Relaxed structures: Fm-3m Pd(111) on Fm-3m Pt(111)

7 cells of Pd(111) on 7 of Pt(111), with [3-2-1] along [2-31]; the film is strained by +1.0% and +1.0% in the plane and −0.7% along its normal. The learned potential PET-MAD placed the film on the substrate, for up to three pairs of terminations. DFT then relaxed up to 6 Å on each side of the interface, with the rest of the substrate held and the rest of the film rigid, and the same atoms of each slab alone.

The interface (Pd42Pt42), relaxed in r2SCAN+rVV10:
84
Lattice="-1.3914 7.2298 0 -5.5655 -4.8199 0 0 0 38.4" pbc="T T F"
Pt -5.564 -1.602 6.797
Pt -2.781 -1.602 6.797
Pt -4.172 0.808 6.797
Pt -1.389 0.808 6.797
Pt -5.564 3.218 6.797
Pt -2.781 3.218 6.797
Pt -1.39 5.628 6.797
Pt -5.565 -3.213 9.088
Pt -4.173 -0.803 9.088
Pt -1.391 -0.803 9.088
Pt -5.565 1.607 9.088
Pt -2.782 1.607 9.088
Pt -4.173 4.017 9.088
Pt -1.39 4.017 9.088
Pt -4.174 -2.41 11.339
Pt -5.566 0 11.339
Pt -2.783 0 11.339
Pt 0 0 11.339
Pt -4.174 2.41 11.339
Pt -1.391 2.41 11.339
Pt -2.783 4.82 11.339
Pt -5.564 -1.607 13.595
Pt -2.789 -1.605 13.581
Pt -4.177 0.803 13.593
Pt -1.391 0.801 13.584
Pt -5.566 3.206 13.578
Pt -2.779 3.215 13.579
Pt -1.392 5.618 13.595
Pt -5.562 -3.227 15.838
Pt -1.402 -0.8 15.843
Pt -2.771 1.609 15.837
Pt -4.173 4.016 15.813
Pt -4.177 -0.79 15.86
Pt -5.576 1.597 15.855
Pt -1.38 4.011 15.858
Pt -5.563 -4.798 18.135
Pt -4.155 -2.386 18.091
Pt -2.776 -0.012 18.139
Pt -4.195 2.41 18.082
Pt -1.4 2.402 18.13
Pt -2.765 4.794 18.096
Pt -5.571 0.005 18.202
Pd -1.454 0.816 20.41
Pd -4.449 -3.008 20.545
Pd -4.046 -0.23 20.484
Pd -6.213 1.49 20.49
Pd -1.071 3.586 20.478
Pd -3.28 5.308 20.54
Pd -3.625 2.547 20.555
Pd -5.447 -4.259 22.721
Pd -5.031 -1.479 22.729
Pd -2.459 -0.434 22.719
Pd -4.65 1.268 22.735
Pd -2.033 2.296 22.72
Pd -1.659 5.042 22.733
Pd -4.243 4.023 22.767
Pd -0.867 -0.685 24.947
Pd -5.633 0.006 24.95
Pd -3.048 1.043 24.948
Pd -0.461 2.069 24.946
Pd -3.444 -1.709 24.957
Pd -5.242 2.759 24.959
Pd -2.648 3.787 24.958
Pd -4.441 -2.977 27.167
Pd -4.043 -0.223 27.167
Pd -1.459 0.81 27.167
Pd -6.23 1.499 27.167
Pd -3.646 2.531 27.167
Pd -1.062 3.564 27.167
Pd -3.248 5.286 27.167
Pd -5.434 -4.242 29.372
Pd -5.036 -1.488 29.372
Pd -2.452 -0.455 29.372
Pd -4.639 1.266 29.372
Pd -2.055 2.299 29.372
Pd -4.241 4.021 29.372
Pd -1.657 5.053 29.372
Pd -3.445 -1.715 31.605
Pd -0.862 -0.682 31.605
Pd -5.632 0.006 31.605
Pd -3.048 1.039 31.605
Pd -0.464 2.072 31.605
Pd -5.234 2.761 31.605
Pd -2.65 3.793 31.605

The strained slab of Fm-3m Pd(111) alone (Pd42), relaxed in r2SCAN+rVV10:
42
Lattice="-1.3914 7.2298 0 -5.5655 -4.8199 0 0 0 25.6" pbc="T T F"
Pd -4.436 -2.979 7.261
Pd -4.039 -0.224 7.261
Pd -1.451 0.807 7.262
Pd -6.222 1.496 7.262
Pd -3.636 2.531 7.263
Pd -1.058 3.563 7.261
Pd -3.247 5.286 7.262
Pd -5.429 -4.246 9.497
Pd -5.032 -1.491 9.495
Pd -2.448 -0.456 9.497
Pd -4.635 1.262 9.496
Pd -2.05 2.297 9.497
Pd -4.238 4.018 9.497
Pd -1.655 5.05 9.495
Pd -3.442 -1.722 11.698
Pd -0.857 -0.691 11.699
Pd -5.629 -0.001 11.698
Pd -3.044 1.031 11.698
Pd -0.461 2.064 11.697
Pd -5.231 2.752 11.698
Pd -2.647 3.785 11.697
Pd -4.434 -2.987 13.902
Pd -4.037 -0.233 13.902
Pd -1.453 0.8 13.902
Pd -6.223 1.489 13.902
Pd -3.639 2.521 13.902
Pd -1.055 3.554 13.902
Pd -3.242 5.276 13.902
Pd -5.428 -4.252 16.107
Pd -5.03 -1.498 16.107
Pd -2.446 -0.465 16.107
Pd -4.633 1.256 16.107
Pd -2.049 2.289 16.107
Pd -4.235 4.011 16.107
Pd -1.651 5.043 16.107
Pd -3.439 -1.725 18.34
Pd -0.855 -0.692 18.34
Pd -5.626 -0.004 18.34
Pd -3.042 1.029 18.34
Pd -0.458 2.062 18.34
Pd -5.228 2.751 18.34
Pd -2.644 3.783 18.34
